Relaxed point defects in ErScCu2Te4 (P3m1)

Each is one defect in a periodic cell, named by the atoms that it adds and removes. Nearby atoms may have rearranged, and its site needn't be the most stable one. Unless it was free, the lattice is the bulk crystal's, which may come from another functional.

Te in place of one Er atom (Cu14Er6Sc7Te29, charge -1), loosely relaxed in r2SCAN+rVV10:
56
Lattice="-8.4886 -7.3514 0 -10.6108 3.6757 0 0 0 -13.5311" pbc="T T T"
Er -6.383 -3.641 -13.46
Er -12.758 0.008 -13.472
Er -8.436 -0.007 -13.451
Er -4.237 -0.022 -13.472
Er -14.862 -3.711 -13.42
Er -10.607 -3.616 -13.45
Te -8.507 -4.993 -11.817
Te -2.062 -1.193 -11.795
Te -8.586 2.474 -11.78
Te -12.76 -4.93 -11.601
Te -14.881 -1.209 -11.606
Te -10.61 -1.237 -11.598
Te -6.364 -1.239 -11.581
Cu -10.622 -6.134 -10.956
Cu -8.484 -2.598 -10.981
Cu -16.995 -2.455 -10.956
Cu -12.757 -2.459 -10.956
Cu -4.135 -2.378 -10.97
Cu -6.508 1.277 -10.964
Cu -10.638 1.219 -10.946
Te -10.581 -6.135 -8.385
Te -17.003 -2.413 -8.384
Te -12.714 -2.428 -8.373
Te -8.471 -2.45 -8.379
Te -4.219 -2.415 -8.369
Te -6.371 1.233 -8.371
Te -10.569 1.27 -8.377
Sc -14.882 -3.647 -6.853
Sc -8.473 -7.333 -6.776
Sc -10.593 -3.696 -6.841
Sc -6.352 -3.643 -6.817
Sc -12.691 0.044 -6.835
Sc -8.479 0.004 -6.805
Sc -4.233 0.023 -6.806
Te -12.809 -4.865 -5.111
Te -10.614 -1.301 -5.098
Te -14.8 -1.192 -5.117
Te -8.489 -4.908 -5.018
Te -6.375 -1.225 -5.037
Te -2.124 -1.221 -5.008
Te -8.502 2.44 -5.018
Cu -10.684 -6.074 -4.377
Cu -16.913 -2.42 -4.371
Cu -10.622 1.147 -4.358
Cu -4.256 -2.443 -4.253
Cu -8.485 -2.452 -4.247
Cu -12.736 -2.445 -4.217
Cu -6.379 1.219 -4.228
Te -10.94 -5.861 -1.811
Te -16.659 -2.279 -1.806
Te -10.569 0.802 -1.798
Te -8.469 -2.482 -1.675
Te -12.799 -2.438 -1.652
Te -4.229 -2.419 -1.681
Te -6.373 1.228 -1.663
Te -0.021 -0.007 -1.535

Te in place of one Cu atom (Cu13Er7Sc7Te29, charge +3), relaxed in r2SCAN+rVV10:
56
Lattice="-8.4886 -7.3514 0 -10.6108 3.6757 0 0 0 -13.5311" pbc="T T T"
Te -14.661 -1.133 -11.862
Te -8.677 -4.804 -11.824
Te -10.639 -1.209 -11.758
Te -8.492 2.188 -11.773
Te -12.737 -4.914 -11.719
Te -6.372 -1.273 -11.718
Te -2.13 -1.223 -11.711
Cu -8.532 -2.406 -10.977
Cu -6.321 1.179 -10.951
Cu -10.641 -6.155 -10.934
Cu -12.703 -2.49 -10.943
Cu -4.247 -2.44 -10.944
Cu -10.672 1.208 -10.94
Te -16.955 -2.307 -10.491
Te -10.589 -6.124 -8.388
Te -12.717 -2.454 -8.396
Te -4.244 -2.461 -8.387
Te -8.47 -2.423 -8.41
Te -10.623 1.239 -8.387
Te -6.356 1.236 -8.39
Te -16.968 -2.425 -7.827
Sc -10.559 -3.659 -6.855
Sc -4.237 0.005 -6.865
Sc -12.737 -0.029 -6.839
Sc -8.512 0.031 -6.844
Sc -14.631 -3.796 -6.713
Sc -6.372 -3.422 -6.709
Sc -0.206 -0.122 -6.696
Te -8.501 -4.926 -5.071
Te -14.858 -1.259 -5.067
Te -10.64 -1.25 -5.086
Te -8.502 2.448 -5.077
Te -12.648 -4.961 -5.013
Te -2.208 -1.285 -5.011
Te -6.397 -1.145 -5.016
Cu -12.743 -2.49 -4.367
Cu -8.505 -2.461 -4.417
Cu -10.63 1.211 -4.415
Cu -10.545 -6.201 -4.266
Cu -4.352 -2.504 -4.338
Cu -16.989 -2.448 -4.29
Cu -6.36 1.319 -4.327
Te -10.483 1.286 -1.854
Te -8.513 -2.543 -1.848
Te -12.841 -2.362 -1.808
Te -4.218 -2.411 -1.787
Te -6.318 1.232 -1.783
Te -10.575 -6.108 -1.727
Te -16.957 -2.471 -1.73
Er -10.761 -3.576 -0.179
Er -6.349 -3.649 -0.153
Er -8.434 -0.126 -0.199
Er -12.584 0.142 -0.21
Er -14.855 -3.729 -0.064
Er -4.235 0.007 -0.053
Er -10.602 3.653 -0.056

Te in place of one Cu atom (Cu13Er7Sc7Te29, charge +1), loosely relaxed in r2SCAN+rVV10:
56
Lattice="-8.4886 -7.3514 0 -10.6108 3.6757 0 0 0 -13.5311" pbc="T T T"
Er -14.893 -3.514 -13.525
Er -12.766 0.079 -13.502
Er -4.158 0.089 -13.501
Te -12.742 -4.805 -11.692
Te -8.515 -4.815 -11.711
Te -10.635 -1.168 -11.685
Te -2.067 -1.165 -11.653
Te -6.352 -1.144 -11.674
Te -8.503 2.509 -11.692
Te -14.874 -1.12 -11.638
Cu -17.007 -2.373 -11.061
Cu -8.487 -2.359 -11.067
Cu -10.631 -6.049 -11.033
Cu -4.214 -2.338 -10.98
Cu -12.767 -2.365 -10.947
Cu -10.581 1.266 -10.922
Cu -6.371 1.314 -10.949
Te -10.676 -6.044 -8.463
Te -8.492 -2.553 -8.51
Te -16.939 -2.417 -8.518
Te -12.66 -2.353 -8.402
Te -4.251 -2.358 -8.43
Te -10.526 1.337 -8.36
Te -6.368 1.351 -8.375
Sc -8.429 -0.137 -7.108
Sc -6.376 -3.739 -6.957
Sc -8.523 -7.177 -6.947
Sc -14.809 -3.5 -6.872
Sc -12.731 0.132 -6.895
Sc -4.252 0.056 -6.87
Sc -10.567 -3.691 -6.847
Te -6.253 -1.415 -5.182
Te -14.809 -1.073 -5.163
Te -12.81 -4.923 -5.096
Te -8.449 -4.767 -5.07
Te -10.906 -1.383 -5.07
Te -2.065 -1.071 -5.131
Te -17.051 -3.869 -4.974
Te -8.491 0.833 -4.472
Cu -8.602 -2.265 -4.381
Cu -10.572 -5.954 -4.345
Cu -13.057 -2.593 -4.167
Cu -4.046 -2.396 -4.217
Cu -11.122 0.929 -4.071
Cu -5.845 0.766 -3.977
Te -10.596 -6.03 -1.76
Te -8.485 -2.322 -1.772
Te -16.944 -2.299 -1.733
Te -12.734 -2.338 -1.677
Te -4.205 -2.334 -1.695
Te -10.645 1.344 -1.63
Te -6.28 1.346 -1.586
Er -8.43 -7.174 -0.07
Er -10.602 -3.588 -0.072
Er -6.371 -3.577 -0.058
Er -8.469 0.064 -0.002

Te in place of one Sc atom (Cu14Er7Sc6Te29, charge +1), loosely relaxed in r2SCAN+rVV10:
56
Lattice="-8.4886 -7.3514 0 -10.6108 3.6757 0 0 0 -13.5311" pbc="T T T"
Te -12.757 -4.897 -11.694
Te -8.491 -4.9 -11.662
Te -14.841 -1.232 -11.705
Te -10.618 -1.247 -11.697
Te -6.385 -1.238 -11.684
Te -2.147 -1.241 -11.662
Te -8.485 2.427 -11.673
Cu -10.626 -6.122 -10.991
Cu -16.969 -2.454 -11
Cu -10.622 1.214 -11
Cu -12.733 -2.456 -10.927
Cu -8.5 -2.451 -10.932
Cu -4.274 -2.461 -10.942
Cu -6.368 1.207 -10.937
Te -10.576 1.036 -8.453
Te -10.761 -6.026 -8.439
Te -4.272 -2.459 -8.366
Te -16.808 -2.357 -8.446
Te -8.505 -2.402 -8.354
Te -6.315 1.213 -8.356
Te -12.736 -2.438 -8.349
Te -8.484 -7.334 -7.376
Sc -14.774 -3.737 -6.719
Sc -10.59 -3.573 -6.706
Sc -6.416 -3.589 -6.728
Sc -4.279 -0.071 -6.725
Sc -12.816 -0.002 -6.73
Sc -8.391 0.015 -6.722
Te -8.504 -4.956 -5.104
Te -2.084 -1.207 -5.114
Te -8.532 2.477 -5.125
Te -12.731 -4.922 -5.009
Te -14.881 -1.233 -5.02
Te -10.613 -1.205 -5.008
Te -6.364 -1.235 -4.949
Cu -10.628 -6.131 -4.253
Cu -12.737 -2.451 -4.313
Cu -8.51 -2.532 -4.325
Cu -16.983 -2.444 -4.252
Cu -4.165 -2.432 -4.325
Cu -10.609 1.226 -4.261
Cu -6.438 1.268 -4.326
Te -10.589 -6.131 -1.709
Te -8.491 -2.466 -1.734
Te -16.988 -2.448 -1.714
Te -12.717 -2.442 -1.732
Te -4.23 -2.431 -1.736
Te -6.362 1.23 -1.742
Te -10.594 1.257 -1.715
Er -14.85 -3.669 -0.052
Er -12.723 0.008 -0.053
Er -8.483 -0.006 -0.053
Er -8.482 -7.346 -0.004
Er -10.611 -3.679 -0.037
Er -6.356 -3.666 -0.045
Er -4.244 0.006 -0.038

Te in place of one Sc atom (Cu14Er7Sc6Te29, charge -1), relaxed in r2SCAN+rVV10:
56
Lattice="-8.4886 -7.3514 0 -10.6108 3.6757 0 0 0 -13.5311" pbc="T T T"
Te -12.795 -4.869 -11.751
Te -10.613 -1.299 -11.738
Te -14.803 -1.199 -11.749
Te -6.368 -1.228 -11.675
Te -8.501 2.438 -11.651
Te -8.495 -4.915 -11.648
Te -2.126 -1.225 -11.65
Cu -10.689 -6.084 -10.995
Cu -16.915 -2.418 -11.019
Cu -10.621 1.151 -11.001
Cu -8.476 -2.454 -10.917
Cu -12.74 -2.449 -10.875
Cu -4.255 -2.445 -10.907
Cu -6.372 1.221 -10.909
Te -10.957 -5.869 -8.433
Te -16.618 -2.267 -8.45
Te -10.571 0.77 -8.441
Te -8.456 -2.457 -8.346
Te -12.783 -2.438 -8.316
Te -4.231 -2.427 -8.338
Te -6.361 1.218 -8.336
Te -0.011 -0.007 -8.242
Sc -14.832 -3.735 -6.667
Sc -10.589 -3.585 -6.692
Sc -6.377 -3.62 -6.708
Sc -12.777 -0.022 -6.708
Sc -8.395 -0.025 -6.713
Sc -4.273 -0.038 -6.713
Te -8.499 -4.979 -5.187
Te -2.098 -1.218 -5.166
Te -8.557 2.442 -5.166
Te -12.755 -4.931 -4.962
Te -14.882 -1.23 -4.965
Te -10.598 -1.237 -4.959
Te -6.373 -1.245 -4.935
Cu -10.613 -6.145 -4.332
Cu -8.492 -2.608 -4.33
Cu -17 -2.487 -4.327
Cu -12.741 -2.457 -4.311
Cu -4.154 -2.403 -4.328
Cu -10.645 1.222 -4.312
Cu -6.496 1.274 -4.318
Te -10.586 -6.149 -1.744
Te -17.004 -2.436 -1.744
Te -12.712 -2.435 -1.716
Te -8.476 -2.448 -1.723
Te -4.218 -2.424 -1.719
Te -6.363 1.228 -1.719
Te -10.571 1.258 -1.733
Er -14.881 -3.654 -0.068
Er -10.597 -3.706 -0.065
Er -12.696 0.029 -0.06
Er -8.479 -7.341 -0.008
Er -6.352 -3.665 -0.036
Er -8.479 0.001 -0.027
Er -4.231 0.013 -0.036

Er in place of one Te atom (Cu14Er8Sc7Te27, charge +1), loosely relaxed in r2SCAN+rVV10:
56
Lattice="-8.4886 -7.3514 0 -10.6108 3.6757 0 0 0 -13.5311" pbc="T T T"
Er -14.798 -3.673 -13.486
Er -10.605 -3.673 -13.509
Er -6.349 -3.665 -13.502
Er -4.236 -0.005 -13.517
Er -10.608 3.669 -13.436
Te -10.623 -1.244 -11.698
Te -6.377 -1.218 -11.662
Te -12.704 -4.917 -11.607
Te -8.481 -4.893 -11.608
Te -14.879 -1.223 -11.638
Te -2.152 -1.237 -11.606
Te -8.474 2.432 -11.615
Cu -10.618 1.217 -10.992
Cu -10.572 -6.133 -10.875
Cu -16.986 -2.46 -10.874
Cu -4.285 -2.455 -10.858
Cu -12.747 -2.448 -10.925
Cu -8.503 -2.431 -10.933
Cu -6.345 1.224 -10.88
Te -8.49 -2.405 -8.352
Te -10.651 1.026 -8.419
Te -10.561 -6.087 -8.25
Te -16.961 -2.449 -8.267
Te -12.809 -2.374 -8.341
Te -4.306 -2.444 -8.29
Te -6.338 1.244 -8.317
Sc -10.568 3.384 -6.95
Sc -10.648 -3.483 -6.828
Sc -4.287 -0.043 -6.756
Sc -8.491 0.051 -6.771
Sc -14.768 -3.707 -6.738
Sc -6.484 -3.621 -6.709
Sc -12.798 0.021 -6.699
Cu -10.018 -5.911 -5.595
Cu -17.42 -2.407 -5.498
Te -12.475 -4.958 -4.954
Cu -8.606 -2.688 -5.024
Te -6.434 -1.2 -4.952
Te -2.123 -1.136 -4.978
Te -8.432 2.42 -4.969
Te -15.07 -1.277 -4.889
Te -10.723 -1.17 -4.942
Cu -4.258 -2.441 -4.353
Cu -12.865 -2.499 -4.343
Cu -10.62 1.286 -4.286
Cu -6.216 1.272 -4.287
Er -8.426 -4.97 -3.451
Te -8.483 -2.446 -1.786
Te -10.577 -6.128 -1.724
Te -16.949 -2.479 -1.697
Te -12.721 -2.453 -1.696
Te -4.247 -2.434 -1.708
Te -6.335 1.249 -1.678
Te -10.593 1.26 -1.676
Er -12.738 0.006 -0.022
Er -8.479 0.023 -0.018

Er in place of one Te atom (Cu14Er8Sc7Te27, charge +3), loosely relaxed in r2SCAN+rVV10:
56
Lattice="-8.4886 -7.3514 0 -10.6108 3.6757 0 0 0 -13.5311" pbc="T T T"
Er -14.804 -3.718 -13.492
Er -10.666 -3.708 -13.489
Er -6.304 -3.68 -13.46
Er -8.477 0.043 -13.487
Er -10.598 3.638 -13.463
Te -10.61 -1.278 -11.695
Te -2.125 -1.264 -11.659
Te -12.725 -4.963 -11.613
Te -8.497 -4.912 -11.646
Te -14.858 -1.266 -11.645
Te -6.381 -1.248 -11.641
Te -8.475 2.431 -11.601
Cu -12.726 -2.495 -10.963
Cu -4.259 -2.48 -10.968
Cu -10.606 1.184 -11.02
Cu -10.578 -6.167 -10.921
Cu -16.999 -2.452 -10.922
Cu -8.499 -2.471 -10.9
Cu -6.365 1.193 -10.889
Te -10.627 0.911 -8.456
Te -12.853 -2.41 -8.386
Te -4.145 -2.417 -8.391
Te -10.553 -6.164 -8.303
Te -16.995 -2.483 -8.309
Te -8.494 -2.508 -8.335
Te -6.357 1.178 -8.326
Sc -10.755 -3.59 -6.956
Sc -6.247 -3.58 -6.956
Sc -10.589 3.269 -7.039
Sc -14.82 -3.751 -6.773
Sc -8.474 -0.048 -6.777
Sc -4.245 -0.026 -6.77
Sc -12.76 -0.021 -6.696
Cu -9.822 -5.925 -5.584
Cu -7.108 -5.913 -5.588
Te -12.522 -5.011 -4.992
Te -10.707 -1.404 -5.008
Te -15.155 -1.289 -4.964
Te -6.452 -1.342 -5.014
Te -2.048 -1.221 -5.001
Te -8.489 2.516 -5
Cu -12.978 -2.55 -4.315
Cu -4.213 -2.476 -4.327
Cu -10.516 1.082 -4.332
Cu -6.346 1.16 -4.316
Cu -8.575 -0.528 -3.614
Er -8.445 -4.92 -3.291
Te -10.573 -6.166 -1.772
Te -16.946 -2.484 -1.717
Te -12.746 -2.49 -1.714
Te -4.228 -2.469 -1.721
Te -8.486 -2.431 -1.733
Te -10.566 1.212 -1.722
Te -6.349 1.213 -1.715
Er -4.245 -0.051 0
Er -12.719 -0.034 -0.044

Er in place of one Te atom (Cu14Er8Sc7Te27, charge +5), loosely relaxed in r2SCAN+rVV10:
56
Lattice="-8.4886 -7.3514 0 -10.6108 3.6757 0 0 0 -13.5311" pbc="T T T"
Er -10.586 -3.674 -13.524
Er -8.638 0.012 -13.525
Er -4.246 0.021 -13.494
Er -12.807 0.075 -13.514
Er -6.435 -3.444 -13.382
Er -0.225 -0.049 -13.357
Er -14.709 -3.758 -13.183
Te -8.515 -4.887 -11.66
Te -14.934 -1.203 -11.672
Te -10.698 -1.212 -11.682
Te -8.551 2.468 -11.677
Te -6.444 -1.137 -11.598
Te -12.694 -4.913 -11.528
Te -2.223 -1.241 -11.536
Cu -17.023 -2.446 -11.015
Cu -8.561 -2.42 -10.979
Cu -10.566 -6.152 -10.855
Cu -12.808 -2.423 -10.923
Cu -4.385 -2.449 -10.884
Cu -10.66 1.23 -10.925
Cu -6.405 1.324 -10.899
Te -17.029 -2.417 -8.369
Te -8.553 -2.394 -8.426
Te -12.608 -2.34 -8.384
Te -6.371 1.206 -8.36
Te -10.57 1.281 -8.369
Te -10.724 -6.029 -8.326
Te -4.24 -2.494 -8.349
Sc -14.726 -3.63 -7.089
Sc -6.485 -3.561 -6.914
Sc -0.194 0.044 -6.872
Sc -10.539 -3.604 -6.752
Sc -4.29 -0.091 -6.82
Sc -8.484 -0.007 -6.834
Sc -12.648 0.077 -6.817
Cu -16.915 -2.493 -5.685
Te -12.82 -4.883 -5.046
Te -8.484 -4.945 -4.968
Te -6.415 -1.276 -5.038
Te -14.856 -1.157 -5.004
Te -10.573 -1.178 -5.01
Te -2.199 -1.201 -5.029
Te -8.585 2.398 -4.984
Cu -10.657 -6.111 -4.261
Cu -8.516 -2.498 -4.267
Cu -12.636 -2.38 -4.314
Cu -6.418 1.097 -4.259
Cu -4.286 -2.375 -4.212
Cu -10.761 1.237 -4.206
Er -15.009 -3.589 -3.347
Te -10.608 -6.11 -1.686
Te -12.836 -2.407 -1.659
Te -8.507 -2.449 -1.695
Te -4.365 -2.432 -1.665
Te -10.663 1.348 -1.669
Te -6.449 1.304 -1.639

Er in place of one Te atom (Cu14Er8Sc7Te27, charge -1), loosely relaxed in r2SCAN+rVV10:
56
Lattice="-8.4886 -7.3514 0 -10.6108 3.6757 0 0 0 -13.5311" pbc="T T T"
Er -8.491 -7.326 -13.514
Er -10.585 -3.682 -13.511
Er -6.382 -3.689 -13.525
Er -12.727 0.005 -13.521
Te -12.752 -4.902 -11.666
Te -6.367 -1.237 -11.668
Te -8.505 2.438 -11.664
Te -8.497 -4.905 -11.605
Te -14.874 -1.237 -11.65
Te -10.607 -1.231 -11.646
Te -2.136 -1.231 -11.641
Cu -10.633 -6.126 -10.912
Cu -16.984 -2.464 -10.882
Cu -12.734 -2.451 -10.906
Cu -4.259 -2.46 -10.886
Cu -8.488 -2.443 -10.879
Cu -10.623 1.23 -10.887
Cu -6.384 1.218 -10.921
Te -6.355 1.232 -8.355
Te -10.63 -6.122 -8.319
Te -16.945 -2.453 -8.297
Te -4.266 -2.491 -8.32
Te -12.662 -2.425 -8.334
Te -8.471 -2.418 -8.294
Te -10.626 1.279 -8.323
Sc -14.709 -3.681 -6.791
Sc -4.312 -0.096 -6.807
Sc -8.534 0.121 -6.788
Sc -8.485 -7.258 -6.686
Sc -10.548 -3.696 -6.694
Sc -6.431 -3.714 -6.675
Sc -12.726 0.016 -6.715
Cu -10.482 -6.043 -5.404
Cu -8.513 -2.592 -5.306
Cu -17.081 -2.39 -5.331
Te -12.766 -4.945 -4.975
Te -14.798 -1.282 -4.955
Te -6.365 -1.218 -4.98
Te -2.208 -1.244 -4.967
Te -8.463 2.423 -4.969
Te -10.614 -1.148 -4.936
Cu -12.668 -2.501 -4.262
Cu -4.296 -2.515 -4.257
Cu -10.645 1.323 -4.259
Cu -6.377 1.197 -4.205
Er -8.499 -4.923 -3.824
Te -10.595 -6.112 -1.774
Te -8.489 -2.459 -1.785
Te -16.992 -2.447 -1.781
Te -12.706 -2.447 -1.655
Te -4.245 -2.444 -1.665
Te -10.601 1.244 -1.661
Te -6.361 1.226 -1.643
Er -14.865 -3.65 -0.014
Er -8.489 -0.014 -0.005
Er -4.218 0.008 -0.009

Er in place of one Te atom (Cu14Er8Sc7Te27, charge +2, atomic moments summing to 0.7 μB), loosely relaxed in r2SCAN+rVV10:
56
Lattice="-8.4886 -7.3514 0 -10.6108 3.6757 0 0 0 -13.5311" pbc="T T T"
Er -14.858 -3.692 -13.493
Er -10.651 -3.694 -13.478
Er -6.393 -3.688 -13.483
Er -12.763 -0.003 -13.492
Er -8.516 0.003 -13.517
Er -4.273 -0.018 -13.504
Er -0.023 -0.016 -13.475
Te -12.735 -4.946 -11.589
Te -8.53 -4.928 -11.605
Te -10.636 -1.261 -11.628
Te -14.925 -1.25 -11.621
Te -6.416 -1.246 -11.619
Te -2.153 -1.195 -11.605
Te -8.516 2.43 -11.605
Cu -12.78 -2.471 -10.957
Cu -10.658 1.211 -10.956
Cu -17.037 -2.47 -10.854
Cu -8.523 -2.485 -10.893
Cu -4.272 -2.46 -10.948
Cu -6.391 1.211 -10.89
Cu -10.599 -6.115 -10.707
Te -12.946 -2.355 -8.374
Te -4.143 -2.352 -8.368
Te -10.636 1.034 -8.378
Te -8.524 -2.504 -8.265
Te -6.363 1.205 -8.315
Te -17.051 -2.454 -8.233
Te -10.504 -6.077 -8.126
Sc -6.167 -3.552 -6.821
Sc -10.941 -3.502 -6.82
Sc -8.491 0.034 -6.756
Sc -10.635 3.311 -6.761
Sc -14.825 -3.759 -6.695
Sc -12.784 0.013 -6.654
Sc -4.281 -0.01 -6.692
Cu -8.559 -4.936 -6.528
Cu -8.587 -2.744 -5.452
Cu -17.28 -2.385 -5.45
Te -12.645 -4.979 -4.946
Te -14.993 -1.263 -4.902
Te -10.682 -1.29 -4.903
Te -6.464 -1.292 -4.919
Te -2.155 -1.187 -4.939
Te -8.505 2.422 -4.905
Cu -4.264 -2.461 -4.257
Cu -10.671 1.196 -4.25
Cu -6.33 1.215 -4.264
Cu -12.86 -2.531 -4.247
Er -8.555 -4.949 -3.49
Te -10.624 -6.137 -1.756
Te -17.015 -2.455 -1.752
Te -8.522 -2.481 -1.756
Te -4.267 -2.453 -1.652
Te -6.376 1.22 -1.659
Te -12.765 -2.456 -1.641
Te -10.639 1.222 -1.649

Er in place of one Te atom (Cu14Er8Sc7Te27, charge +4, atomic moments summing to 0.5 μB), relaxed in r2SCAN+rVV10:
56
Lattice="-8.4886 -7.3514 0 -10.6108 3.6757 0 0 0 -13.5311" pbc="T T T"
Er -10.583 -3.697 -13.518
Er -8.574 -0.01 -13.522
Er -4.212 0.018 -13.509
Er -12.762 0.065 -13.495
Er -6.388 -3.561 -13.439
Er -0.102 -0.03 -13.419
Er -14.812 -3.708 -13.225
Te -10.661 -1.235 -11.665
Te -12.719 -4.917 -11.586
Te -8.495 -4.905 -11.636
Te -14.895 -1.193 -11.618
Te -6.399 -1.198 -11.642
Te -2.154 -1.219 -11.585
Te -8.543 2.434 -11.619
Cu -16.995 -2.459 -10.995
Cu -8.523 -2.44 -10.986
Cu -10.595 -6.126 -10.895
Cu -12.779 -2.446 -10.931
Cu -4.307 -2.428 -10.901
Cu -10.653 1.197 -10.913
Cu -6.391 1.264 -10.937
Te -17.023 -2.401 -8.359
Te -12.65 -2.355 -8.375
Te -8.563 -2.39 -8.418
Te -6.395 1.209 -8.378
Te -10.592 1.286 -8.353
Te -10.736 -6.025 -8.348
Te -4.247 -2.45 -8.348
Sc -14.741 -3.663 -7.038
Sc -6.48 -3.534 -6.905
Sc -0.21 0.067 -6.881
Sc -10.573 -3.613 -6.756
Sc -8.504 0.001 -6.829
Sc -4.307 -0.036 -6.807
Sc -12.677 0.075 -6.815
Cu -16.948 -2.476 -5.682
Te -12.843 -4.859 -5.019
Te -8.51 -4.929 -4.978
Te -10.616 -1.195 -5.012
Te -6.439 -1.232 -5.03
Te -2.211 -1.194 -5.038
Te -14.886 -1.145 -4.998
Te -8.611 2.415 -4.993
Cu -10.686 -6.096 -4.272
Cu -8.529 -2.482 -4.27
Cu -12.705 -2.382 -4.263
Cu -6.446 1.166 -4.266
Cu -4.315 -2.35 -4.222
Cu -10.782 1.224 -4.212
Er -15.197 -3.484 -3.176
Te -10.572 -6.126 -1.701
Te -8.482 -2.472 -1.7
Te -4.297 -2.453 -1.676
Te -12.798 -2.427 -1.65
Te -10.626 1.301 -1.677
Te -6.39 1.276 -1.657

Er in place of one Cu atom (Cu13Er8Sc7Te28, charge +2), loosely relaxed in r2SCAN+rVV10:
56
Lattice="-8.4886 -7.3514 0 -10.6108 3.6757 0 0 0 -13.5311" pbc="T T T"
Er -14.74 -3.727 -13.451
Er -6.361 -3.537 -13.439
Er -0.102 -0.055 -13.443
Te -8.498 -4.907 -11.665
Te -2.184 -1.277 -11.655
Te -14.861 -1.232 -11.664
Te -10.622 -1.233 -11.728
Te -8.498 2.444 -11.672
Te -12.679 -4.939 -11.649
Te -6.387 -1.158 -11.642
Cu -10.572 -6.18 -10.97
Cu -16.986 -2.453 -10.951
Cu -12.732 -2.466 -11.039
Cu -4.321 -2.469 -10.975
Cu -8.496 -2.441 -11.036
Cu -10.627 1.221 -11.037
Cu -6.358 1.29 -10.968
Te -8.524 -2.498 -8.464
Te -12.726 -2.369 -8.463
Te -10.527 1.215 -8.464
Te -10.662 -6.087 -8.416
Te -16.966 -2.432 -8.399
Te -4.179 -2.408 -8.419
Te -6.352 1.186 -8.412
Sc -14.766 -3.707 -6.99
Sc -6.335 -3.572 -6.99
Sc -0.089 -0.025 -6.999
Sc -10.712 -3.619 -6.884
Sc -8.456 -0.13 -6.901
Sc -12.616 0.084 -6.902
Sc -4.244 0.008 -6.828
Te -8.605 -4.852 -5.2
Te -14.739 -1.167 -5.19
Te -8.504 2.293 -5.23
Te -12.765 -4.915 -5.095
Te -6.371 -1.268 -5.088
Te -10.625 -1.237 -5.083
Te -2.115 -1.215 -5.101
Cu -10.666 -6.145 -4.27
Cu -12.695 -2.502 -4.269
Cu -8.502 -2.404 -4.266
Cu -4.225 -2.399 -4.269
Cu -10.681 1.188 -4.265
Cu -6.349 1.181 -4.271
Er -16.977 -2.488 -4.127
Te -10.573 -6.129 -1.724
Te -12.729 -2.457 -1.721
Te -4.258 -2.45 -1.721
Te -8.459 -2.445 -1.722
Te -10.603 1.269 -1.726
Te -6.366 1.258 -1.728
Te -16.981 -2.43 -1.362
Er -10.579 -3.671 -0.053
Er -12.738 -0.013 -0.06
Er -8.495 0.028 -0.054
Er -4.238 0.012 -0.06

Er in place of one Cu atom (Cu13Er8Sc7Te28, charge +1, atomic moments summing to 0.7 μB), loosely relaxed in r2SCAN+rVV10:
56
Lattice="-8.4886 -7.3514 0 -10.6108 3.6757 0 0 0 -13.5311" pbc="T T T"
Er -14.756 -3.723 -13.463
Er -6.365 -3.556 -13.452
Er -0.09 -0.05 -13.458
Te -12.689 -4.937 -11.658
Te -8.497 -4.914 -11.674
Te -2.185 -1.273 -11.666
Te -14.87 -1.236 -11.673
Te -10.628 -1.238 -11.729
Te -8.502 2.447 -11.675
Te -6.388 -1.169 -11.649
Cu -10.579 -6.177 -10.962
Cu -12.741 -2.466 -11.026
Cu -4.318 -2.473 -10.966
Cu -8.501 -2.448 -11.032
Cu -10.633 1.218 -11.032
Cu -6.365 1.284 -10.962
Cu -16.991 -2.454 -10.928
Te -8.526 -2.482 -8.467
Te -12.72 -2.373 -8.457
Te -10.538 1.223 -8.469
Te -10.647 -6.104 -8.416
Te -16.944 -2.419 -8.377
Te -4.177 -2.405 -8.418
Te -6.353 1.19 -8.412
Sc -14.759 -3.712 -6.975
Sc -6.347 -3.554 -6.981
Sc -10.696 -3.644 -6.885
Sc -8.481 -0.102 -6.888
Sc -0.038 -0.003 -6.9
Sc -12.609 0.085 -6.904
Sc -4.232 0.013 -6.835
Te -8.633 -4.788 -5.184
Te -14.742 -1.184 -5.184
Te -8.459 2.25 -5.204
Te -12.759 -4.917 -5.086
Te -6.352 -1.285 -5.093
Te -10.64 -1.216 -5.075
Te -2.122 -1.211 -5.085
Cu -10.659 -6.137 -4.284
Cu -12.697 -2.504 -4.275
Cu -8.51 -2.355 -4.275
Cu -4.216 -2.422 -4.277
Cu -6.315 1.137 -4.275
Cu -10.672 1.213 -4.28
Er -17.044 -2.51 -4.207
Te -10.576 -6.13 -1.731
Te -12.737 -2.46 -1.722
Te -4.264 -2.455 -1.723
Te -8.455 -2.446 -1.725
Te -10.605 1.263 -1.73
Te -6.366 1.256 -1.728
Te -16.977 -2.432 -1.412
Er -10.581 -3.672 -0.053
Er -12.74 -0.011 -0.058
Er -8.497 0.026 -0.052
Er -4.238 0.011 -0.062
